Relaxed crystal structures

AuCrF6 (P-1), relaxed in r2SCAN+U:
{"group": "P-1", "cell": {"a": 5.712, "b": 5.825, "c": 5.293, "alpha": 56.76, "beta": 55.29, "gamma": 49.44}, "sites": [["Cr", "1a", 0, 0, 0], ["Au", "1h", 0.5, 0.5, 0.5], ["F", "2i", 0.723, 0.1032, 0.4037], ["F", "2i", 0.39, 0.7735, 0.103], ["F", "2i", 0.0276, 0.3561, 0.815]]}

BaCrF4 (C2/m), relaxed in r2SCAN+U:
{"group": "C2/m", "cell": {"a": 6.343, "b": 6.125, "c": 7.438, "beta": 133.13}, "sites": [["Ba", "2a", 0, 0, 0], ["Cr", "2c", 0, 0, 0.5], ["F", "8j", 0.9303, 0.2188, 0.2723]]}

KCdCrF5 (Pmmm), relaxed in r2SCAN+U:
{"group": "Pmmm", "cell": {"a": 4.261, "b": 5.803, "c": 6.011}, "sites": [["K", "1a", 0, 0, 0], ["Cd", "1d", 0.5, 0, 0.5], ["Cr", "1f", 0.5, 0.5, 0], ["F", "1c", 0, 0, 0.5], ["F", "4v", 0.5, 0.2532, 0.2152]]}

NaCdCrF5 (Pmmm), relaxed in r2SCAN+U:
{"group": "Pmmm", "cell": {"a": 4.161, "b": 5.713, "c": 6.073}, "sites": [["Na", "1a", 0, 0, 0], ["Cd", "1d", 0.5, 0, 0.5], ["Cr", "1f", 0.5, 0.5, 0], ["F", "1c", 0, 0, 0.5], ["F", "4v", 0.5, 0.2474, 0.2096]]}

AgCdCrF5 (Pmmm), relaxed in r2SCAN+U:
{"group": "Pmmm", "cell": {"a": 4.133, "b": 5.618, "c": 6.143}, "sites": [["Ag", "1a", 0, 0, 0], ["Cd", "1d", 0.5, 0, 0.5], ["Cr", "1f", 0.5, 0.5, 0], ["F", "1c", 0, 0, 0.5], ["F", "4v", 0.5, 0.246, 0.2088]]}

AgCdZnF5 (Pmmm), no spin, relaxed in r2SCAN+U:
{"group": "Pmmm", "cell": {"a": 4.144, "b": 5.64, "c": 6.085}, "sites": [["Ag", "1a", 0, 0, 0], ["Cd", "1d", 0.5, 0, 0.5], ["Zn", "1f", 0.5, 0.5, 0], ["F", "1c", 0, 0, 0.5], ["F", "4v", 0.5, 0.2479, 0.2087]]}

TlCdCrF5 (Pmmm), relaxed in r2SCAN+U:
{"group": "Pmmm", "cell": {"a": 4.331, "b": 5.805, "c": 6.019}, "sites": [["Tl", "1a", 0, 0, 0], ["Cd", "1d", 0.5, 0, 0.5], ["Cr", "1f", 0.5, 0.5, 0], ["F", "1c", 0, 0, 0.5], ["F", "4v", 0.5, 0.2575, 0.2197]]}

CdGaCrF5 (Pmmm), relaxed in r2SCAN+U:
{"group": "Pmmm", "cell": {"a": 4.24, "b": 5.719, "c": 6.073}, "sites": [["Ga", "1a", 0, 0, 0], ["Cd", "1d", 0.5, 0, 0.5], ["Cr", "1f", 0.5, 0.5, 0], ["F", "1c", 0, 0, 0.5], ["F", "4v", 0.5, 0.252, 0.2145]]}
